Relaxed surfaces of Mn2CoAl (F-43m)

Miller indices refer to the conventional cell with roughly a = 5.7 Å. A slab's termination, or an adsorbate's site, needn't be the most stable one. Unless it was free, the lattice is the bulk crystal's, which may come from another functional.

A (110) slab (4 Al, 4 Co and 8 Mn atoms, net moment 5 μB), relaxed in RPBE:
16
Lattice="4.105 0 0 0 5.8053 0 0 0 20.4375" pbc="T T F"
Al 2.052 4.277 6.953
Mn 0 0.005 7.11
Mn 2.052 1.476 7.13
Co 0 2.944 7.208
Co 2.052 5.79 9.137
Al 0 1.46 9.225
Mn 2.052 2.926 9.153
Mn 0 4.343 9.218
Mn 2.052 1.44 11.22
Al 2.052 4.362 11.212
Mn 0 0.024 11.285
Co 0 2.888 11.3
Co 2.052 0.041 13.23
Mn 2.052 2.907 13.328
Mn 0 4.378 13.308
Al 0 1.375 13.484

A (110) slab with H added as an adsorbate (8 Al, 8 Co, 1 H and 16 Mn atoms, net moment 9.2 μB), relaxed in RPBE with the first 16 atoms held:
33
Lattice="4.105 5.8053 0 -4.105 5.8053 0 0 0 20.4375" pbc="T T F"
Al -2.052 4.277 5.703
Al 2.052 4.277 5.703
Mn 0 0.005 5.86
Mn 0 5.81 5.86
Mn -2.052 7.281 5.88
Mn 2.052 7.281 5.88
Co 0 2.944 5.958
Co 0 8.749 5.958
Mn -2.052 2.926 7.903
Mn 2.052 2.926 7.903
Co -2.052 5.79 7.887
Co 2.052 5.79 7.887
Al 0 1.46 7.975
Mn 0 4.343 7.968
Al 0 7.265 7.975
Mn 0 10.148 7.968
Al -2.051 4.34 9.937
Al 2.052 4.364 9.966
Mn -0.017 5.824 10.049
Mn -2.051 7.271 9.966
Mn 2.053 7.253 9.968
Co 0 2.89 10.056
Mn -4.09 5.82 10.052
Co 0.003 8.7 10.061
Co -2.023 5.76 11.938
Co 2.075 5.864 11.975
Mn -2.029 2.885 12.069
Mn 0.064 4.343 12.107
Mn -2.025 8.696 12.057
Mn -0.012 10.148 12.129
Al 0.05 1.354 12.246
Al -0.005 7.156 12.248
H -2.372 4.504 12.997

A (110) slab with H added as an adsorbate (8 Al, 8 Co, 1 H and 16 Mn atoms, net moment 9.2 μB), relaxed in RPBE with the first 16 atoms held:
33
Lattice="4.105 5.8053 0 -4.105 5.8053 0 0 0 20.4375" pbc="T T F"
Al -2.052 4.277 5.703
Al 2.052 4.277 5.703
Mn 0 0.005 5.86
Mn 0 5.81 5.86
Mn -2.052 7.281 5.88
Mn 2.052 7.281 5.88
Co 0 2.944 5.958
Co 0 8.749 5.958
Mn -2.052 2.926 7.903
Mn 2.052 2.926 7.903
Co -2.052 5.79 7.887
Co 2.052 5.79 7.887
Al 0 1.46 7.975
Mn 0 4.343 7.968
Al 0 7.265 7.975
Mn 0 10.148 7.968
Al -2.052 4.343 9.939
Al 2.052 4.364 9.966
Mn -2.052 7.278 9.958
Mn 2.052 7.25 9.965
Co -0.004 2.894 10.061
Mn -4.089 5.825 10.055
Mn -0.016 5.825 10.055
Co 0.004 8.699 10.061
Co -2.052 5.786 11.936
Co 2.052 5.857 11.974
Mn 0.019 4.338 12.135
Mn -2.052 8.692 12.054
Mn 2.052 8.667 12.052
Mn -0.019 10.143 12.135
Al 0.024 1.35 12.263
Al -0.024 7.156 12.263
H -2.052 4.483 12.982

A (110) slab with OH added as an adsorbate (8 Al, 8 Co, 1 H, 16 Mn and 1 O atoms, net moment 10.2 μB), relaxed in RPBE with the first 16 atoms held:
34
Lattice="4.105 5.8053 0 -4.105 5.8053 0 0 0 20.4375" pbc="T T F"
Al -2.052 4.277 5.703
Al 2.052 4.277 5.703
Mn 0 0.005 5.86
Mn 0 5.81 5.86
Mn -2.052 7.281 5.88
Mn 2.052 7.281 5.88
Co 0 2.944 5.958
Co 0 8.749 5.958
Mn -2.052 2.926 7.903
Mn 2.052 2.926 7.903
Co -2.052 5.79 7.887
Co 2.052 5.79 7.887
Al 0 1.46 7.975
Mn 0 4.343 7.968
Al 0 7.265 7.975
Mn 0 10.148 7.968
Al -2.051 4.353 9.937
Mn 2.054 7.259 9.94
Mn -0.003 0.014 10.038
Al 2.053 4.368 9.965
Mn -0.01 5.832 10.04
Mn -2.047 7.248 9.968
Co 0.02 2.889 10.063
Co -0.008 8.692 10.093
Co -2.156 5.785 11.937
Co 1.945 5.897 11.964
Mn 1.991 8.698 12.033
Mn 1.905 2.916 12.072
Mn -0.07 4.386 12.061
Mn -0.115 10.239 12.091
Al -0.082 1.357 12.243
Al -0.128 7.119 12.272
O -0.68 8.6 13.456
H -0.901 8.565 14.403

A (110) slab with OH added as an adsorbate (8 Al, 8 Co, 1 H, 16 Mn and 1 O atoms, net moment 10 μB), relaxed in RPBE with the first 16 atoms held:
34
Lattice="4.105 5.8053 0 -4.105 5.8053 0 0 0 20.4375" pbc="T T F"
Al -2.052 4.277 5.703
Al 2.052 4.277 5.703
Mn 0 0.005 5.86
Mn 0 5.81 5.86
Mn -2.052 7.281 5.88
Mn 2.052 7.281 5.88
Co 0 2.944 5.958
Co 0 8.749 5.958
Mn -2.052 2.926 7.903
Mn 2.052 2.926 7.903
Co -2.052 5.79 7.887
Co 2.052 5.79 7.887
Al 0 1.46 7.975
Mn 0 4.343 7.968
Al 0 7.265 7.975
Mn 0 10.148 7.968
Al -2.048 4.343 9.946
Co 0.003 2.891 10.032
Al 2.058 4.367 9.957
Mn -4.091 5.813 10.041
Mn -0.01 5.813 10.016
Mn -2.043 7.252 9.984
Mn 2.049 7.251 9.971
Co 0.003 8.711 10.072
Mn 0.063 4.366 12.044
Co -2.048 5.801 11.961
Co 2.068 5.857 11.982
Mn -2.009 8.749 12.082
Mn 2.043 8.692 12.107
Mn -0.029 10.199 12.141
Al 0.024 1.426 12.163
Al -0.017 7.139 12.162
O -2.548 4.383 13.414
H -2.544 4.48 14.379

A (110) slab with OH added as an adsorbate (8 Al, 8 Co, 1 H, 16 Mn and 1 O atoms, net moment 10.4 μB), relaxed in RPBE with the first 16 atoms held:
34
Lattice="4.105 5.8053 0 -4.105 5.8053 0 0 0 20.4375" pbc="T T F"
Al -2.052 4.277 5.703
Al 2.052 4.277 5.703
Mn 0 0.005 5.86
Mn 0 5.81 5.86
Mn -2.052 7.281 5.88
Mn 2.052 7.281 5.88
Co 0 2.944 5.958
Co 0 8.749 5.958
Mn -2.052 2.926 7.903
Mn 2.052 2.926 7.903
Co -2.052 5.79 7.887
Co 2.052 5.79 7.887
Al 0 1.46 7.975
Mn 0 4.343 7.968
Al 0 7.265 7.975
Mn 0 10.148 7.968
Mn 2.065 7.259 9.934
Al 2.052 4.341 9.975
Al -2.047 4.365 9.951
Mn -4.101 5.801 9.992
Mn 0.008 5.819 10.041
Mn -2.057 7.253 9.988
Co -0.006 8.687 10.041
Co 0.004 2.914 10.083
Co 2.104 5.901 11.922
Co -1.998 5.821 11.979
Mn 0.057 10.192 12.023
Al 0.066 1.33 12.108
Mn -1.985 2.91 12.058
Mn 0.06 4.43 12.191
Al 0.034 7.212 12.2
Mn -1.988 8.78 12.191
O 1.106 3.653 13.745
H 1.586 4.292 14.301

A (110) slab (8 Al, 8 Co and 16 Mn atoms, net moment 9.9 μB), relaxed in RPBE with the first 16 atoms held:
32
Lattice="4.105 5.8053 0 -4.105 5.8053 0 0 0 20.4375" pbc="T T F"
Al -2.052 4.277 5.703
Al 2.052 4.277 5.703
Mn 0 0.005 5.86
Mn 0 5.81 5.86
Mn -2.052 7.281 5.88
Mn 2.052 7.281 5.88
Co 0 2.944 5.958
Co 0 8.749 5.958
Mn -2.052 2.926 7.903
Mn 2.052 2.926 7.903
Co -2.052 5.79 7.887
Co 2.052 5.79 7.887
Al 0 1.46 7.975
Mn 0 4.343 7.968
Al 0 7.265 7.975
Mn 0 10.148 7.968
Mn 0.003 0.023 10.037
Co 0.004 2.888 10.049
Al -2.05 4.362 9.963
Al 2.055 4.362 9.964
Mn 0.003 5.829 10.038
Mn -2.05 7.245 9.968
Mn 2.056 7.244 9.97
Co 0.003 8.693 10.052
Co 2.08 5.848 11.983
Co -2.023 5.85 11.98
Mn -2.023 2.905 12.072
Mn 0.024 4.373 12.064
Mn -2.025 8.707 12.072
Mn 0.026 10.183 12.066
Al 0.028 1.377 12.236
Al 0.03 7.178 12.243

A (531) slab (11 Al, 11 Co and 22 Mn atoms, net moment 17.7 μB), relaxed in r2SCAN with the first 16 atoms held:
44
Lattice="7.1495 0 0 -1.1916 7.0495 0 0 0 24.8873" pbc="T T F"
Co 2.383 2.82 10.594
Al 1.192 5.035 10.84
Mn 1.192 0.201 11.087
Mn 0 2.417 11.334
Co 5.958 4.633 11.58
Al 4.766 6.848 11.827
Mn 4.766 2.014 12.074
Mn 3.575 4.23 12.32
Co 2.383 6.445 12.567
Al 2.383 1.611 12.814
Mn 1.192 3.827 13.06
Mn 0 6.042 13.307
Co 0 1.208 13.554
Al 5.958 3.424 13.8
Mn 4.766 5.64 14.047
Mn 4.766 0.806 14.294
Mn -0.6 6.2 7.005
Mn 6.136 1.936 7.319
Co 4.904 4.271 7.661
Al 3.758 6.472 7.771
Mn 3.68 1.712 7.972
Mn 2.458 3.988 8.318
Co 1.333 6.243 8.632
Al 1.213 1.322 8.814
Mn 0.015 3.679 8.945
Mn 5.989 5.865 9.361
Co 5.983 0.978 9.629
Al 4.778 3.176 9.859
Mn 3.594 5.422 10.087
Mn 3.595 0.61 10.338
Co 3.578 3.015 14.562
Al 2.375 5.235 14.804
Mn 2.343 0.427 15.04
Mn 1.182 2.677 15.256
Co -0.028 4.881 15.501
Al 5.914 6.995 15.884
Mn 5.955 2.205 16.083
Mn 4.746 4.43 16.322
Co 3.477 6.717 16.498
Al 3.529 1.821 16.867
Mn 2.371 4.145 17.155
Mn 1.09 6.357 17.294
Co 1.134 1.647 17.413
Al -0.101 3.867 17.69

A (310) slab (12 Al, 12 Co and 24 Mn atoms, net moment 19.7 μB), relaxed in r2SCAN:
48
Lattice="5.8375 0 0 0 9.23 0 0 0 24.433" pbc="T T F"
Mn 3.062 6.971 6.813
Mn 4.314 1.965 7.044
Al 1.437 1.908 7.145
Co 0.009 6.614 7.166
Mn 5.734 9.157 7.823
Mn 1.561 4.73 7.941
Co 2.861 0.082 8.013
Al 4.383 4.728 7.976
Co 5.833 2.871 8.901
Mn 2.935 2.83 8.982
Al 1.513 7.409 8.972
Mn 4.328 7.377 8.973
Al 4.403 0.927 9.848
Mn 1.417 0.949 9.851
Mn 0.018 5.55 9.887
Co 2.921 5.521 9.937
Al 1.446 3.691 10.845
Mn 4.393 3.693 10.837
Mn 2.917 8.338 10.819
Co 5.834 8.301 10.813
Co 2.917 1.834 11.728
Mn 5.831 1.841 11.741
Mn 1.463 6.473 11.768
Al 4.37 6.468 11.76
Mn 2.912 4.62 12.692
Co 5.835 4.627 12.705
Al 1.451 9.223 12.673
Mn 4.381 9.218 12.665
Mn 1.474 2.768 13.596
Al 4.365 2.77 13.588
Co 2.915 7.39 13.62
Mn 5.836 7.353 13.614
Co 0.002 0.94 14.496
Mn 2.937 0.911 14.546
Al 1.484 5.534 14.585
Mn 4.336 5.512 14.582
Mn 0.017 3.631 15.451
Co 2.914 3.59 15.532
Mn 1.409 8.314 15.46
Al 4.432 8.282 15.461
Co 5.78 6.379 16.42
Al 1.464 1.733 16.457
Mn 4.479 1.731 16.492
Mn 2.815 6.534 16.61
Al 4.356 4.553 17.288
Co 2.927 9.077 17.267
Mn 1.395 4.496 17.389
Mn 0.143 8.72 17.62

A (531) slab (11 Al, 11 Co and 22 Mn atoms, net moment 15.9 μB), relaxed in r2SCAN with the first 16 atoms held:
44
Lattice="7.1495 0 0 -1.1916 7.0495 0 0 0 24.8873" pbc="T T F"
Mn 0 3.625 10.594
Mn 5.958 5.841 10.84
Co 5.958 1.007 11.087
Al 4.766 3.223 11.334
Mn 3.575 5.438 11.58
Mn 3.575 0.604 11.827
Co 2.383 2.82 12.074
Al 1.192 5.035 12.32
Mn 1.192 0.201 12.567
Mn 0 2.417 12.814
Co 5.958 4.633 13.06
Al 4.766 6.848 13.307
Mn 4.766 2.014 13.554
Mn 3.575 4.23 13.8
Co 2.383 6.445 14.047
Al 2.383 1.611 14.294
Co 4.815 0.654 7.276
Al 3.765 2.832 7.324
Mn 2.535 5.126 7.496
Mn 2.445 0.33 7.875
Co 1.344 2.609 8.101
Al 0.022 4.759 8.302
Mn 7.141 0.005 8.436
Mn 6.007 2.227 8.849
Co 4.797 4.41 9.047
Al 3.58 6.587 9.406
Mn 3.599 1.781 9.621
Mn 2.413 4.016 9.834
Co 1.191 6.216 10.11
Al 1.179 1.38 10.317
Mn 1.167 3.83 14.552
Mn -0.009 6.078 14.792
Co -0.026 1.225 15.03
Al 5.926 3.428 15.285
Mn 4.74 5.656 15.502
Mn 4.767 0.796 15.842
Co 3.54 3.069 16.049
Al 2.316 5.199 16.322
Mn 2.396 0.496 16.637
Mn 1.075 2.683 16.848
Co -0.143 4.986 16.995
Al 7.054 0.114 17.304
Mn 5.692 2.412 17.663
Mn 4.6 4.734 17.748

A (511) slab (10 Al, 10 Co and 20 Mn atoms, net moment 16.7 μB), relaxed in r2SCAN with the first 16 atoms held:
40
Lattice="4.1278 0 0 -2.0639 10.7242 0 0 0 25.2335" pbc="T T F"
Co 2.064 1.986 10.51
Mn 2.064 8.341 10.791
Mn 0 3.972 11.072
Al 0 10.327 11.353
Co 2.064 5.958 11.634
Mn 0 1.589 11.915
Mn 0 7.944 12.195
Al 2.064 3.575 12.476
Co 2.064 9.93 12.757
Mn 0 5.561 13.038
Mn 2.064 1.192 13.319
Al 2.064 7.547 13.6
Co 0 3.178 13.881
Mn 0 9.533 14.161
Mn 2.064 5.164 14.442
Al 0 0.794 14.723
Co 0 0.967 7.167
Mn 0 7.294 7.299
Mn 2.064 3.027 7.447
Al 2.064 9.222 7.885
Co 0 4.801 8.238
Mn 2.064 0.466 8.456
Mn 2.064 6.679 8.645
Al 0 2.453 9.084
Co 0 8.784 9.347
Mn 2.064 4.374 9.647
Mn 0 0.022 9.926
Al 0 6.369 10.197
Co 0 7.169 15.029
Mn 2.064 2.741 15.248
Mn 2.064 9.134 15.566
Al 0 4.855 15.953
Co 2.064 0.363 16.175
Mn 2.064 6.745 16.579
Mn 0 2.367 16.651
Al 0 8.726 16.941
Co 2.064 4.194 17.209
Mn 2.064 10.685 17.591
Al 2.064 1.956 18.056
Mn 0 4.205 18.634

A (210) slab (8 Al, 8 Co and 16 Mn atoms, net moment 12.4 μB), relaxed in r2SCAN with the first 12 atoms held:
32
Lattice="5.8375 0 0 -2.9188 6.5266 0 0 0 24.0699" pbc="T T F"
Mn -1.459 3.263 10.403
Al 1.459 3.263 10.403
Mn 0 1.305 11.056
Co 2.919 1.305 11.056
Al -1.459 5.874 11.709
Mn 1.459 5.874 11.709
Co 0 3.916 12.361
Mn 2.919 3.916 12.361
Mn 1.459 1.958 13.014
Al 4.378 1.958 13.014
Co 0 0 13.667
Mn 2.919 0 13.667
Mn 0.127 0.533 6.913
Co 2.897 0.159 7.242
Al -1.465 4.75 7.704
Mn 1.518 4.792 7.714
Mn 2.852 2.64 8.237
Co -0.039 2.746 8.396
Mn 1.414 0.694 9.081
Al 4.419 0.706 9.095
Mn 0.005 5.251 9.736
Co 2.924 5.227 9.774
Mn -1.479 4.549 14.326
Al 1.475 4.568 14.334
Mn 0.018 2.58 14.953
Co 2.915 2.563 15.005
Al 1.504 0.614 15.674
Mn 4.396 0.631 15.674
Co -0.054 5.098 16.282
Mn 2.859 5.177 16.443
Al 4.368 3.162 16.921
Mn 1.391 3.131 16.985
